Relaxed point defects in OsTeS (P213)

Each is one defect in a periodic cell, named by the atoms that it adds and removes. Nearby atoms may have rearranged, and its site needn't be the most stable one. Unless it was free, the lattice is the bulk crystal's, which may come from another functional.

One interstitial Te atom (Os16S16Te17, charge +4), loosely relaxed in r2SCAN+rVV10:
49
Lattice="6.0381 -6.0381 -6.0381 6.0381 6.0381 -6.0381 6.0381 -6.0381 6.0381" pbc="T T T"
Te 12.741 -0.881 -9.796
Os 12.101 -3.148 -8.916
S 11.324 0.73 -8.36
Te 9.758 -2.24 -8.326
Te 14.295 -5.223 -6.774
Te 8.275 0.798 -6.781
S 12.742 -2.262 -6.737
S 6.883 3.703 -6.676
Os 11.999 -0.036 -6.176
Os 14.953 -2.884 -5.965
Os 8.91 -2.895 -5.95
S 9.805 -0.628 -5.425
Te 11.308 -3.724 -5.263
S 15.719 -6.674 -5.19
Te 5.265 2.253 -5.235
S 7.812 -4.507 -4.262
Te 12.78 -6.74 -3.756
Te 6.615 -0.588 -3.782
S 14.384 -3.721 -3.739
S 8.341 2.328 -3.729
Te 8.666 -2.496 -3.405
Os 9.101 -6.009 -3.164
Os 15.154 -5.899 -3.079
Os 9.133 0.144 -3.097
Os 6.112 -3.107 -2.986
Os 12.158 -9.11 -2.942
Os 12.231 -3.068 -2.918
Te 9.791 -8.294 -2.263
S 11.337 -5.265 -2.33
Te 3.742 -2.235 -2.295
S 5.253 0.771 -2.235
Te 10.444 -1.72 -1.621
Te 2.25 0.741 -0.865
Te 8.321 -5.204 -0.792
S 12.727 -8.293 -0.734
S 6.736 -2.238 -0.691
Os 11.951 -6.087 -0.114
Os 11.934 -0.115 -0.127
Os 5.918 -0.041 -0.087
Os 2.967 -2.901 0.093
Os 8.981 -2.863 0.172
Te 11.223 -9.767 0.687
S 9.717 -6.715 0.651
Te 5.322 -3.735 0.717
S 3.728 -0.734 0.68
Te 6.808 -6.768 2.202
S 8.316 -3.716 2.303
Os 9.135 -5.917 2.884
S 5.369 -5.187 3.652

One interstitial Te atom (Os16S16Te17, charge +6), loosely relaxed in r2SCAN+rVV10:
49
Lattice="6.0381 -6.0381 -6.0381 6.0381 6.0381 -6.0381 6.0381 -6.0381 6.0381" pbc="T T T"
Te 12.791 -0.845 -9.826
Te 9.816 -2.273 -8.44
S 11.353 0.692 -8.386
Te 14.273 -5.282 -6.778
S 12.785 -2.335 -6.817
Te 8.303 0.699 -6.805
S 6.907 3.632 -6.685
Os 11.983 -0.14 -6.19
Os 8.971 -2.933 -6.113
Os 15.003 -2.965 -5.974
Os 8.993 3.041 -5.94
Te 11.358 -3.761 -5.36
S 9.724 -0.802 -5.392
S 15.716 -6.71 -5.304
Te 8.379 -3.934 -3.955
Te 6.565 -0.678 -3.863
Te 12.8 -6.81 -3.784
S 14.409 -3.803 -3.789
S 8.341 2.198 -3.739
Os 9.16 -6.101 -3.121
Os 15.18 -5.96 -3.148
Os 9.029 -0.088 -3.062
Os 12.274 -3.174 -3.009
Os 6.099 2.852 -2.987
Os 6.095 -3.06 -2.886
S 11.367 -5.378 -2.373
Te 9.816 -8.427 -2.277
Te 3.677 -2.289 -2.297
S 8.235 -2.222 -2.268
S 5.269 0.732 -2.3
Te 10.619 -1.8 -1.812
Te 2.274 0.687 -0.855
S 12.796 -8.358 -0.784
Te 8.293 -5.351 -0.798
S 6.491 -2.293 -0.558
Os 11.954 -6.165 -0.18
Os 11.927 -0.209 -0.2
Os 5.889 -0.107 -0.093
Os 8.871 -2.896 -0.043
S 9.74 -6.797 0.627
Te 11.308 -9.831 0.697
Te 11.303 -3.84 0.704
S 3.718 -0.796 0.689
Te 5.243 -3.907 0.775
Te 6.853 -6.851 2.135
S 8.372 -3.772 2.216
Os 9.138 -5.978 2.849
Os 6.133 -3.155 3.069
S 5.415 -5.275 3.637

One interstitial Te atom (Os16S16Te17, charge +5, atomic moments summing to 0.9 μB), relaxed in r2SCAN+rVV10:
49
Lattice="6.0381 -6.0381 -6.0381 6.0381 6.0381 -6.0381 6.0381 -6.0381 6.0381" pbc="T T T"
Te 12.797 -0.841 -9.83
Te 9.815 -2.279 -8.432
S 11.351 0.69 -8.387
Te 14.28 -5.287 -6.788
S 12.786 -2.338 -6.815
Te 8.303 0.701 -6.813
S 6.904 3.635 -6.696
Os 11.987 -0.146 -6.194
Os 8.977 -2.933 -6.104
Os 15.006 -2.969 -5.979
Os 8.985 3.047 -5.945
Te 11.356 -3.765 -5.358
S 9.731 -0.791 -5.394
S 15.729 -6.729 -5.302
Te 8.373 -3.912 -3.931
Te 6.589 -0.687 -3.872
Te 12.805 -6.812 -3.788
S 14.413 -3.806 -3.791
S 8.335 2.208 -3.748
Os 15.181 -5.966 -3.151
Os 9.166 -6.091 -3.116
Os 9.041 -0.036 -3.095
Os 12.275 -3.171 -3.006
Os 6.102 2.858 -2.987
Os 6.071 -3.085 -2.904
S 11.371 -5.375 -2.376
Te 9.813 -8.42 -2.283
Te 3.677 -2.292 -2.302
S 5.275 0.722 -2.312
S 8.21 -2.187 -2.234
Te 10.596 -1.819 -1.832
Te 2.271 0.693 -0.852
S 12.794 -8.359 -0.79
Te 8.298 -5.348 -0.791
S 6.488 -2.317 -0.551
Os 11.954 -6.163 -0.182
Os 11.937 -0.208 -0.192
Os 5.893 -0.115 -0.098
Os 8.889 -2.918 -0.003
S 9.743 -6.799 0.632
Te 11.308 -9.839 0.694
Te 11.304 -3.84 0.704
S 3.717 -0.792 0.688
Te 5.232 -3.914 0.783
Te 6.849 -6.848 2.14
S 8.364 -3.777 2.226
Os 9.135 -5.979 2.854
Os 6.133 -3.15 3.074
S 5.396 -5.274 3.641

One interstitial S atom (Os16S17Te16, charge +2), loosely relaxed in r2SCAN+rVV10:
49
Lattice="6.0381 -6.0381 -6.0381 6.0381 6.0381 -6.0381 6.0381 -6.0381 6.0381" pbc="T T T"
Te 13.03 -0.992 -10.068
Te 9.829 -2.238 -8.355
S 10.663 1.096 -8.109
Te 8.335 -5.245 -6.818
S 6.772 -2.304 -6.751
S 12.828 -2.307 -6.762
Te 8.215 0.783 -6.776
Os 12.065 -0.104 -6.125
Os 9.024 -2.898 -5.982
S 9.788 -0.705 -5.361
Te 5.319 -3.793 -5.304
Te 11.363 -3.763 -5.33
Te 5.306 2.247 -5.303
Te 12.78 -6.826 -3.799
S 8.464 -3.695 -3.801
S 14.356 -3.717 -3.769
Te 6.813 -0.738 -3.774
S 8.389 2.269 -3.725
Os 15.089 -5.933 -3.162
Os 9.242 -5.955 -3.125
Os 3.119 0.118 -3.118
Os 9.171 0.091 -3.127
Os 12.185 -3.109 -2.96
Os 6.139 2.898 -2.951
Os 6.169 -3.1 -2.938
Te 9.834 -8.31 -2.267
S 6.574 -5.31 -2.325
S 11.392 -5.308 -2.326
Te 9.835 -2.251 -2.275
Te 3.759 -2.184 -2.266
S 5.349 0.723 -2.316
S 12.789 -2.307 -0.764
Te 8.343 0.752 -0.764
S 6.776 -2.284 -0.704
Te 8.517 -5.331 -0.63
Os 12.008 -6.154 -0.071
Os 5.977 -0.086 -0.122
Os 12.02 -0.087 -0.142
Os 9 -8.98 0.092
Os 2.935 -2.897 0.096
Os 9.009 -2.928 0.086
S 3.785 -0.699 0.672
S 9.774 -0.721 0.682
S 9.843 -6.836 0.771
Te 5.314 -3.774 0.767
Te 6.806 -6.795 2.271
S 8.369 -3.721 2.311
Os 6.132 -3.123 3.114
S 5.339 -5.307 3.713

One interstitial S atom (Os16S17Te16, charge +4), loosely relaxed in r2SCAN+rVV10:
49
Lattice="6.0381 -6.0381 -6.0381 6.0381 6.0381 -6.0381 6.0381 -6.0381 6.0381" pbc="T T T"
Te 13.011 -1.075 -10.152
Te 9.839 -2.248 -8.36
S 10.692 1.057 -8.044
Te 8.329 -5.238 -6.826
S 6.76 -2.304 -6.752
S 12.829 -2.305 -6.774
Te 8.231 0.769 -6.759
Os 12.066 -0.069 -6.206
Os 9.015 -2.876 -5.99
Te 5.329 -3.808 -5.308
Te 11.358 -3.747 -5.335
S 9.772 -0.705 -5.34
Te 12.779 -6.812 -3.798
S 14.377 -3.726 -3.767
S 8.455 -3.624 -3.809
Te 6.794 -0.747 -3.765
S 8.399 2.257 -3.713
Os 15.128 -5.937 -3.174
Os 9.118 -5.89 -3.069
Os 9.167 0.088 -3.122
Os 12.179 -3.124 -2.96
Os 12.176 -9.148 -2.923
Os 6.206 -3.17 -2.927
Os 6.158 2.872 -2.947
S 6.779 -5.365 -2.41
Te 9.815 -8.297 -2.258
S 11.391 -5.3 -2.319
Te 3.762 -2.208 -2.257
Te 9.842 -2.239 -2.264
S 5.332 0.718 -2.316
S 12.781 -2.317 -0.782
Te 8.323 0.764 -0.763
S 6.772 -2.278 -0.693
Te 8.527 -5.286 -0.546
Os 12.018 -0.085 -0.17
Os 11.969 -6.166 -0.078
Os 5.956 -0.079 -0.109
Os 9.012 -8.966 0.105
Os 2.923 -2.897 0.112
Os 9.004 -2.905 0.105
Te 11.338 -3.796 0.736
S 3.761 -0.691 0.682
S 9.752 -0.712 0.673
S 9.852 -6.858 0.785
Te 5.315 -3.748 0.763
Te 6.797 -6.795 2.254
S 8.362 -3.708 2.324
Os 9.168 -5.931 2.904
S 5.326 -5.295 3.689

One interstitial S atom (Os16S17Te16, charge +3, atomic moments summing to 0.9 μB), loosely relaxed in r2SCAN+rVV10:
49
Lattice="6.0381 -6.0381 -6.0381 6.0381 6.0381 -6.0381 6.0381 -6.0381 6.0381" pbc="T T T"
Te 13.018 -1.036 -10.108
Te 9.831 -2.245 -8.357
S 10.698 1.053 -8.07
Te 8.333 -5.239 -6.819
S 6.764 -2.306 -6.758
S 12.827 -2.306 -6.769
Te 8.225 0.775 -6.769
Os 12.057 -0.088 -6.165
Os 9.015 -2.884 -5.986
Te 5.324 -3.798 -5.305
Te 11.358 -3.754 -5.335
S 9.779 -0.704 -5.348
Te 12.782 -6.818 -3.8
S 8.461 -3.653 -3.807
S 14.366 -3.725 -3.767
Te 6.805 -0.738 -3.772
S 8.393 2.265 -3.718
Os 15.109 -5.936 -3.165
Os 9.187 -5.922 -3.096
Os 3.121 0.107 -3.12
Os 9.17 0.093 -3.123
Os 12.179 -3.115 -2.962
Os 6.182 -3.125 -2.934
Os 6.144 2.885 -2.95
S 6.693 -5.32 -2.377
Te 9.826 -8.303 -2.262
S 11.391 -5.304 -2.325
Te 3.76 -2.204 -2.26
Te 9.836 -2.242 -2.267
S 5.338 0.719 -2.316
S 12.784 -2.311 -0.773
Te 8.333 0.758 -0.762
S 6.772 -2.277 -0.7
Te 8.522 -5.31 -0.584
Os 12.018 -0.085 -0.154
Os 11.99 -6.162 -0.079
Os 5.966 -0.08 -0.115
Os 9.007 -8.973 0.1
Os 2.928 -2.9 0.104
Os 9.005 -2.916 0.097
Te 11.34 -3.796 0.733
S 3.773 -0.697 0.678
S 9.765 -0.716 0.679
S 9.847 -6.847 0.784
Te 5.313 -3.762 0.761
Te 6.798 -6.795 2.26
S 8.366 -3.719 2.319
Os 6.136 -3.117 3.108
S 5.333 -5.3 3.703

Os in place of one Te atom (Os17S16Te15, charge +2), loosely relaxed in r2SCAN+rVV10:
48
Lattice="6.0381 -6.0381 -6.0381 6.0381 6.0381 -6.0381 6.0381 -6.0381 6.0381" pbc="T T T"
Te 9.789 -2.272 -8.344
Te 8.331 -5.276 -6.784
Te 14.369 -5.297 -6.776
Te 8.326 0.76 -6.784
S 12.78 -2.293 -6.745
S 6.735 3.784 -6.722
Os 12.007 -0.085 -6.119
Os 8.977 -2.911 -5.973
Te 5.296 -3.756 -5.295
Te 11.321 -3.769 -5.305
S 9.8 -0.748 -5.347
Te 5.317 2.274 -5.309
Te 6.789 -6.781 -3.751
Te 12.819 -6.784 -3.762
S 14.384 -3.749 -3.758
Te 6.775 -0.766 -3.767
Te 12.815 -0.749 -3.763
S 8.38 -3.682 -3.716
S 8.334 2.311 -3.728
Os 9.162 -5.959 -3.094
Os 15.181 -5.959 -3.117
Os 9.236 -0.143 -3.04
Os 6.102 -3.098 -2.924
Os 11.964 -3.05 -2.858
Os 6.109 2.926 -2.932
Os 9.698 -2.401 -2.384
Te 9.802 -8.313 -2.278
S 5.339 -5.318 -2.313
S 11.348 -5.335 -2.277
Te 3.74 -2.272 -2.288
S 5.344 0.722 -2.316
Te 8.319 -5.29 -0.759
S 12.783 -8.331 -0.715
S 6.736 -2.264 -0.735
Os 12.009 -6.116 -0.089
Os 9.052 -2.858 -0.108
Os 5.976 -0.082 -0.086
Os 12.016 -0.07 -0.077
Os 8.971 -8.96 0.066
Os 2.939 -2.926 0.076
S 9.769 -6.751 0.697
Te 5.302 -3.766 0.737
S 3.735 -0.719 0.708
S 9.807 -0.698 0.688
S 8.341 -3.76 2.295
Os 9.151 -5.962 2.921
Os 6.109 -3.108 3.099
S 5.354 -5.351 3.756

Os in place of one Te atom (Os17S16Te15, charge +4), relaxed in r2SCAN+rVV10:
48
Lattice="6.0381 -6.0381 -6.0381 6.0381 6.0381 -6.0381 6.0381 -6.0381 6.0381" pbc="T T T"
Te 12.819 -0.758 -9.789
Te 9.787 -2.276 -8.34
Te 8.342 -5.28 -6.794
Te 14.36 -5.286 -6.775
Te 8.323 0.757 -6.782
S 6.746 -2.289 -6.744
S 12.779 -2.29 -6.739
S 6.75 3.777 -6.718
Os 12.001 -0.088 -6.13
Os 8.96 -2.918 -5.913
S 9.821 -0.733 -5.358
S 15.83 -6.728 -5.337
Te 11.328 -3.773 -5.301
Te 5.315 2.27 -5.303
Te 12.819 -6.781 -3.762
S 8.318 -3.75 -3.768
Te 6.789 -0.756 -3.774
S 14.386 -3.747 -3.749
S 8.34 2.312 -3.724
Os 15.184 -5.959 -3.115
Os 9.159 -5.909 -3.093
Os 3.121 0.075 -3.118
Os 9.259 -0.162 -3.032
Os 6.161 -3.108 -2.935
Os 6.118 2.922 -2.926
Os 11.948 -3.041 -2.846
Os 9.668 -2.434 -2.42
Te 9.803 -8.301 -2.276
S 5.346 -5.315 -2.316
S 11.361 -5.335 -2.27
Te 3.743 -2.282 -2.291
S 5.347 0.717 -2.315
Te 8.312 -5.281 -0.747
S 6.723 -2.248 -0.721
Os 11.999 -6.124 -0.098
Os 9.059 -2.832 -0.136
Os 5.97 -0.089 -0.094
Os 12.003 -0.083 -0.091
Os 8.967 -8.958 0.073
Os 2.934 -2.92 0.081
Te 11.321 -9.791 0.739
S 9.769 -6.745 0.702
Te 5.304 -3.766 0.74
S 3.738 -0.718 0.703
Te 6.781 -6.779 2.271
S 8.344 -3.753 2.308
Os 6.117 -3.11 3.102
S 5.368 -5.334 3.749

Os in place of one Te atom (Os17S16Te15, charge -2), loosely relaxed in r2SCAN+rVV10:
48
Lattice="6.0381 -6.0381 -6.0381 6.0381 6.0381 -6.0381 6.0381 -6.0381 6.0381" pbc="T T T"
Te 9.813 -2.26 -8.311
Te 8.301 -5.262 -6.794
S 12.8 -2.293 -6.76
Te 8.306 0.767 -6.8
Os 12.003 -0.088 -6.127
Os 8.986 -2.912 -5.967
Te 5.295 -3.775 -5.282
Te 11.309 -3.785 -5.278
S 9.794 -0.749 -5.321
Te 6.805 -6.796 -3.777
Te 12.838 -6.809 -3.784
S 14.379 -3.752 -3.767
Te 6.811 -0.785 -3.801
Te 12.823 -0.778 -3.776
S 8.332 2.28 -3.746
S 8.46 -3.657 -3.619
Os 9.154 -5.954 -3.117
Os 15.185 -5.957 -3.118
Os 9.181 -0.006 -3.119
Os 6.115 -3.102 -2.922
Os 12.047 -3.098 -2.908
Os 6.117 2.931 -2.93
Te 9.814 -8.3 -2.277
S 5.325 -5.312 -2.3
S 11.338 -5.305 -2.288
Te 3.78 -2.254 -2.272
Os 9.732 -2.346 -2.306
S 5.324 0.728 -2.312
S 11.344 0.708 -2.285
Te 8.302 -5.273 -0.777
Te 8.309 0.752 -0.782
S 12.791 -8.321 -0.727
S 6.769 -2.262 -0.747
S 12.77 -2.273 -0.71
Os 12 -6.124 -0.098
Os 5.961 -0.09 -0.091
Os 11.995 -0.085 -0.073
Os 8.998 -2.884 -0.036
Os 8.985 -8.972 0.065
Os 2.937 -2.924 0.067
S 9.773 -6.768 0.714
Te 11.319 -3.783 0.743
S 3.738 -0.724 0.716
S 9.789 -0.711 0.687
Te 5.283 -3.788 0.761
S 8.326 -3.771 2.292
Os 9.139 -5.964 2.928
Os 6.121 -3.116 3.108

Os in place of one Te atom (Os17S16Te15, charge +1, atomic moments summing to 1 μB), loosely relaxed in r2SCAN+rVV10:
48
Lattice="6.0381 -6.0381 -6.0381 6.0381 6.0381 -6.0381 6.0381 -6.0381 6.0381" pbc="T T T"
Te 9.793 -2.269 -8.337
Te 8.327 -5.277 -6.782
S 12.783 -2.297 -6.75
Te 8.32 0.757 -6.783
S 6.741 3.774 -6.723
Os 12.004 -0.089 -6.125
Os 8.98 -2.912 -5.974
Te 5.302 -3.765 -5.297
Te 11.323 -3.768 -5.302
S 9.787 -0.743 -5.339
Te 6.787 -6.783 -3.76
Te 12.819 -6.784 -3.766
S 14.389 -3.751 -3.758
Te 6.788 -0.766 -3.769
Te 12.81 -0.75 -3.764
S 8.42 -3.682 -3.699
S 8.343 2.3 -3.724
Os 9.151 -5.963 -3.097
Os 15.181 -5.957 -3.115
Os 9.203 -0.08 -3.066
Os 6.104 -3.093 -2.927
Os 11.99 -3.062 -2.872
Os 6.107 2.924 -2.941
Os 9.721 -2.406 -2.354
Te 9.801 -8.317 -2.28
S 5.339 -5.317 -2.315
S 11.343 -5.325 -2.281
Te 3.747 -2.269 -2.289
S 5.342 0.722 -2.321
Te 8.315 -5.283 -0.755
Te 8.328 0.74 -0.751
S 12.784 -8.331 -0.712
S 6.737 -2.264 -0.739
Os 12.001 -6.12 -0.088
Os 9.022 -2.855 -0.066
Os 5.971 -0.079 -0.09
Os 12.015 -0.08 -0.08
Os 8.976 -8.967 0.069
Os 2.946 -2.93 0.073
S 9.766 -6.756 0.699
Te 5.305 -3.769 0.741
Te 11.341 -3.761 0.715
S 3.733 -0.721 0.71
S 9.8 -0.698 0.692
S 8.343 -3.757 2.301
Os 9.146 -5.962 2.923
Os 6.11 -3.107 3.105
S 5.352 -5.351 3.746

Os in place of one Te atom (Os17S16Te15, charge +3, atomic moments summing to 0.9 μB), loosely relaxed in r2SCAN+rVV10:
48
Lattice="6.0381 -6.0381 -6.0381 6.0381 6.0381 -6.0381 6.0381 -6.0381 6.0381" pbc="T T T"
Te 12.824 -0.75 -9.788
Te 9.785 -2.272 -8.348
Te 8.335 -5.278 -6.79
Te 14.365 -5.294 -6.778
Te 8.323 0.757 -6.786
S 12.779 -2.29 -6.739
S 6.743 3.781 -6.718
Os 12.007 -0.085 -6.118
Os 8.968 -2.913 -5.952
S 9.811 -0.741 -5.354
Te 11.323 -3.769 -5.302
Te 5.315 2.276 -5.303
Te 12.819 -6.783 -3.759
S 14.382 -3.746 -3.758
Te 6.78 -0.764 -3.767
Te 12.816 -0.747 -3.76
S 8.355 -3.708 -3.74
S 8.333 2.313 -3.73
Os 15.184 -5.953 -3.119
Os 9.163 -5.935 -3.098
Os 9.247 -0.153 -3.04
Os 6.13 -3.107 -2.923
Os 11.957 -3.05 -2.851
Os 6.113 2.923 -2.925
Os 9.685 -2.414 -2.401
Te 9.801 -8.306 -2.283
S 5.343 -5.32 -2.31
S 11.355 -5.336 -2.271
Te 3.74 -2.279 -2.293
S 5.344 0.719 -2.314
Te 8.317 -5.287 -0.757
S 12.781 -8.325 -0.707
S 6.73 -2.254 -0.724
Os 12.003 -6.116 -0.089
Os 9.054 -2.849 -0.124
Os 5.975 -0.083 -0.087
Os 12.011 -0.076 -0.08
Os 8.971 -8.962 0.064
Os 2.939 -2.926 0.076
Te 11.33 -9.793 0.744
S 9.768 -6.751 0.697
Te 5.303 -3.764 0.742
S 3.737 -0.72 0.701
S 9.798 -0.696 0.692
S 8.341 -3.758 2.299
Os 9.156 -5.964 2.918
Os 6.115 -3.11 3.105
S 5.36 -5.344 3.755

Os in place of one Te atom (Os17S16Te15, charge -1, atomic moments summing to 1.3 μB), loosely relaxed in r2SCAN+rVV10:
48
Lattice="6.0381 -6.0381 -6.0381 6.0381 6.0381 -6.0381 6.0381 -6.0381 6.0381" pbc="T T T"
Os 9.147 0.078 -9.148
Te 9.811 -2.267 -8.314
Te 8.313 -5.268 -6.79
S 12.794 -2.299 -6.755
Te 8.307 0.764 -6.791
Os 12.002 -0.093 -6.133
Os 8.983 -2.913 -5.965
Te 5.295 -3.775 -5.289
Te 11.317 -3.785 -5.287
S 9.794 -0.745 -5.321
Te 6.806 -6.791 -3.768
Te 12.831 -6.799 -3.778
S 14.389 -3.762 -3.762
Te 6.801 -0.77 -3.79
Te 12.815 -0.761 -3.772
S 8.408 -3.664 -3.672
S 8.337 2.286 -3.737
Os 9.163 -5.95 -3.1
Os 9.183 -0.029 -3.096
Os 6.105 -3.089 -2.931
Os 12.043 -3.075 -2.892
Os 6.118 2.929 -2.935
Os 9.727 -2.361 -2.353
Te 9.812 -8.297 -2.272
S 5.329 -5.309 -2.313
S 11.349 -5.295 -2.282
Te 3.758 -2.264 -2.277
S 5.334 0.729 -2.314
S 11.371 0.699 -2.29
Te 8.307 -5.27 -0.768
Te 8.317 0.744 -0.767
S 12.789 -8.329 -0.722
S 6.759 -2.271 -0.741
S 12.773 -2.277 -0.705
Os 11.995 -6.129 -0.095
Os 5.963 -0.092 -0.093
Os 12.005 -0.088 -0.08
Os 9.006 -2.891 -0.029
Os 8.982 -8.971 0.072
Os 2.935 -2.925 0.073
S 9.767 -6.762 0.707
Te 11.323 -3.778 0.737
S 3.736 -0.723 0.713
S 9.792 -0.714 0.688
Te 5.288 -3.783 0.751
S 8.339 -3.759 2.297
Os 9.143 -5.96 2.928
Os 6.115 -3.111 3.103

Os in place of one S atom (Os17S15Te16, charge +2), loosely relaxed in r2SCAN+rVV10:
48
Lattice="6.0381 -6.0381 -6.0381 6.0381 6.0381 -6.0381 6.0381 -6.0381 6.0381" pbc="T T T"
Te 12.806 -0.766 -9.835
Te 9.823 -2.252 -8.331
S 11.352 0.705 -8.347
S 12.781 -2.304 -6.751
Te 8.306 0.754 -6.795
S 6.759 3.723 -6.745
Os 11.991 -0.097 -6.152
Os 8.909 -2.95 -5.895
Os 15.002 -2.932 -5.945
S 9.768 -0.707 -5.359
Te 11.33 -3.786 -5.286
Te 5.299 2.246 -5.286
Te 12.829 -6.808 -3.781
Te 6.788 -0.753 -3.785
Te 12.833 -0.763 -3.788
S 14.401 -3.743 -3.735
Os 8.412 -3.629 -3.663
S 8.345 2.303 -3.742
Os 9.114 -5.839 -3.178
Os 15.187 -5.936 -3.119
Os 9.13 0.129 -3.128
Os 6.185 -3.173 -2.959
Os 12.216 -3.125 -2.936
Os 6.138 2.918 -2.932
Te 9.807 -8.322 -2.273
S 11.396 -5.338 -2.316
Te 3.752 -2.241 -2.262
S 5.336 0.716 -2.32
Te 9.892 -2.205 -2.195
Te 2.245 0.73 -0.779
Te 8.298 0.756 -0.758
S 12.761 -8.334 -0.728
Te 8.304 -5.271 -0.746
S 6.731 -2.298 -0.694
Os 11.994 -6.153 -0.104
Os 5.94 -0.099 -0.1
Os 11.978 -0.115 -0.113
Os 2.935 -2.927 0.102
Os 8.985 -2.941 0.138
Te 11.307 -9.846 0.711
S 9.765 -6.77 0.694
Te 5.291 -3.784 0.743
S 3.725 -0.728 0.685
S 9.757 -0.726 0.707
S 8.358 -3.746 2.311
Os 9.139 -5.931 2.909
Os 6.13 -3.119 3.109
S 5.331 -5.323 3.704

Os in place of one S atom (Os17S15Te16, charge +4), loosely relaxed in r2SCAN+rVV10:
48
Lattice="6.0381 -6.0381 -6.0381 6.0381 6.0381 -6.0381 6.0381 -6.0381 6.0381" pbc="T T T"
Te 12.796 -0.827 -9.736
Te 9.782 -2.271 -8.34
S 11.336 0.689 -8.303
Te 8.3 0.76 -6.796
S 12.761 -2.306 -6.738
Os 11.985 -0.102 -6.134
Os 6.058 -6.028 -6.03
Os 14.973 -2.915 -5.958
Os 8.972 -2.895 -5.859
S 9.792 -0.7 -5.367
Te 11.354 -3.792 -5.291
Os 7.818 -4.265 -4.258
Te 12.828 -6.811 -3.782
Te 12.809 -0.778 -3.761
Te 6.792 -0.743 -3.785
S 14.362 -3.744 -3.72
S 8.338 2.291 -3.748
Os 9.165 -5.863 -3.126
Os 15.184 -5.945 -3.117
Os 9.136 0.064 -3.132
Os 6.2 -3.126 -2.903
Os 12.131 -3.149 -2.944
Os 6.112 2.885 -2.914
Te 9.666 -2.39 -2.411
Te 9.781 -8.351 -2.297
S 11.386 -5.35 -2.292
Te 3.735 -2.276 -2.283
S 5.34 0.703 -2.329
Te 2.344 0.739 -0.827
Te 8.316 0.743 -0.766
S 12.739 -8.292 -0.738
Te 8.301 -5.281 -0.728
S 6.704 -2.274 -0.688
S 12.771 -2.286 -0.696
Os 11.987 -6.132 -0.107
Os 5.953 -0.105 -0.107
Os 2.926 -2.925 0.094
Os 8.947 -2.945 0.069
Te 11.247 -9.752 0.725
S 9.752 -6.76 0.681
Te 11.312 -3.766 0.731
S 3.764 -0.748 0.669
S 9.764 -0.717 0.691
Te 5.279 -3.788 0.755
S 8.353 -3.74 2.284
Os 9.159 -5.952 2.889
Os 6.125 -3.123 3.119
S 5.347 -5.336 3.738

Os in place of one S atom (Os17S15Te16, charge -2), loosely relaxed in r2SCAN+rVV10:
48
Lattice="6.0381 -6.0381 -6.0381 6.0381 6.0381 -6.0381 6.0381 -6.0381 6.0381" pbc="T T T"
Te 12.829 -0.787 -9.839
S 11.328 0.723 -8.354
Te 9.835 -2.251 -8.345
S 12.77 -2.311 -6.776
Te 8.289 0.76 -6.812
Os 11.971 -0.099 -6.156
Os 14.996 -2.962 -5.96
Os 8.942 -2.904 -5.985
Os 8.94 3.106 -5.958
Te 11.274 -3.8 -5.273
S 9.769 -0.731 -5.34
Te 12.817 -6.83 -3.791
Os 8.32 -3.774 -3.787
S 14.349 -3.773 -3.755
Te 6.807 -0.816 -3.792
Te 12.812 -0.788 -3.806
S 8.338 2.27 -3.752
Os 9.17 -5.968 -3.117
Os 15.166 -5.953 -3.131
Os 9.134 0.098 -3.114
Os 6.135 2.902 -2.958
Os 6.076 -3.127 -2.895
Os 12.187 -3.139 -2.948
Te 9.804 -8.335 -2.265
S 11.366 -5.344 -2.303
Te 9.767 -2.321 -2.328
Te 3.726 -2.243 -2.27
S 5.299 0.71 -2.326
S 11.337 0.696 -2.323
Te 8.278 -5.259 -0.796
Te 8.283 0.745 -0.778
Te 2.239 0.759 -0.784
S 12.77 -8.339 -0.746
S 6.725 -2.294 -0.714
S 12.764 -2.31 -0.728
Os 11.985 -6.152 -0.109
Os 5.929 -0.106 -0.099
Os 11.981 -0.104 -0.102
Os 8.967 -2.947 0.1
S 9.751 -6.789 0.694
Te 5.259 -3.798 0.744
Te 11.311 -3.804 0.74
S 3.716 -0.744 0.703
S 9.753 -0.746 0.694
Te 11.294 -9.842 0.756
S 8.324 -3.752 2.267
Os 9.101 -5.943 2.912
Os 6.111 -3.145 3.098

Os in place of one S atom (Os17S15Te16, charge +1, atomic moments summing to 0.9 μB), loosely relaxed in r2SCAN+rVV10:
48
Lattice="6.0381 -6.0381 -6.0381 6.0381 6.0381 -6.0381 6.0381 -6.0381 6.0381" pbc="T T T"
Te 12.822 -0.758 -9.828
Te 9.826 -2.25 -8.342
S 11.346 0.7 -8.348
S 12.778 -2.302 -6.754
Te 8.308 0.763 -6.795
S 6.752 3.731 -6.743
Os 11.992 -0.092 -6.146
Os 8.936 -2.951 -5.92
Os 15 -2.935 -5.945
S 9.772 -0.708 -5.355
Te 11.33 -3.791 -5.277
Te 5.299 2.249 -5.288
Te 12.828 -6.808 -3.778
Te 6.796 -0.769 -3.779
Te 12.83 -0.765 -3.783
S 14.397 -3.741 -3.735
Os 8.374 -3.628 -3.701
S 8.349 2.306 -3.736
Os 9.146 -5.89 -3.151
Os 15.185 -5.936 -3.12
Os 9.144 0.129 -3.121
Os 6.149 -3.171 -2.94
Os 12.215 -3.13 -2.93
Os 6.139 2.922 -2.937
Te 9.807 -8.319 -2.274
S 11.392 -5.334 -2.311
Te 3.746 -2.234 -2.256
S 5.334 0.716 -2.32
Te 9.861 -2.222 -2.233
Te 8.308 -5.27 -0.76
Te 2.251 0.734 -0.782
Te 8.303 0.756 -0.76
S 12.766 -8.337 -0.721
S 6.731 -2.298 -0.691
Os 12 -6.149 -0.101
Os 5.948 -0.1 -0.098
Os 11.984 -0.104 -0.108
Os 2.928 -2.918 0.102
Os 8.986 -2.942 0.129
Te 11.307 -9.838 0.716
S 9.765 -6.77 0.692
Te 5.286 -3.78 0.748
S 3.73 -0.722 0.697
S 9.762 -0.728 0.704
S 8.357 -3.745 2.299
Os 9.135 -5.931 2.909
Os 6.133 -3.12 3.111
S 5.329 -5.321 3.708
